Relaxed surfaces of MgAl2Te4 (I-4)

Miller indices refer to the conventional cell with roughly a = 6.1 Å, c = 11.9 Å. A slab's termination, or an adsorbate's site, needn't be the most stable one. Unless it was free, the lattice is the bulk crystal's, which may come from another functional.

A (110) slab (16 Al, 8 Mg and 32 Te atoms), relaxed in r2SCAN+rVV10 with the first 36 atoms held:
56
Lattice="8.7596 0 0 0 11.7561 0 0 0 31.9817" pbc="T T F"
Te 2.294 1.597 11.54
Te 6.674 7.475 11.54
Mg 0 0 11.611
Al 4.38 0 11.611
Al 0 5.878 11.611
Mg 4.38 5.878 11.611
Te 6.465 1.597 11.682
Te 2.086 7.475 11.682
Te 8.688 4.281 13.697
Te 4.309 10.159 13.697
Al 2.19 2.939 13.801
Al 6.57 8.817 13.801
Te 4.451 4.281 13.905
Te 0.071 10.159 13.905
Te 6.674 1.597 15.92
Te 2.294 7.475 15.92
Al 0 0 15.991
Mg 4.38 0 15.991
Mg 0 5.878 15.991
Al 4.38 5.878 15.991
Te 2.086 1.597 16.062
Te 6.465 7.475 16.062
Te 4.309 4.281 18.076
Te 8.688 10.159 18.076
Al 6.57 2.939 18.181
Al 2.19 8.817 18.181
Te 0.071 4.281 18.285
Te 4.451 10.159 18.285
Te 2.294 1.597 20.299
Te 6.674 7.475 20.299
Mg 0 0 20.371
Al 4.38 0 20.371
Te 6.465 1.597 20.442
Al 0 5.878 20.371
Mg 4.38 5.878 20.371
Te 2.086 7.475 20.442
Te 2.005 1.488 6.521
Te 6.508 1.69 7.321
Al 0.053 0.662 7.757
Mg 3.764 1.698 8.588
Te 4.391 4.419 9.238
Te 8.553 10.22 9.236
Te 4.291 10.511 9.307
Al 6.651 3.204 9.497
Te 0.137 4.466 9.468
Al 2.108 9.336 9.917
Al 2.272 3.458 22.065
Al 6.489 9.082 22.484
Te 4.242 10.345 22.513
Te 4.587 4.342 22.746
Te 0.088 4.633 22.675
Te 8.749 10.297 22.744
Mg 0.616 7.576 23.394
Al 4.327 6.54 24.225
Te 6.631 7.568 24.66
Te 2.375 7.366 25.46
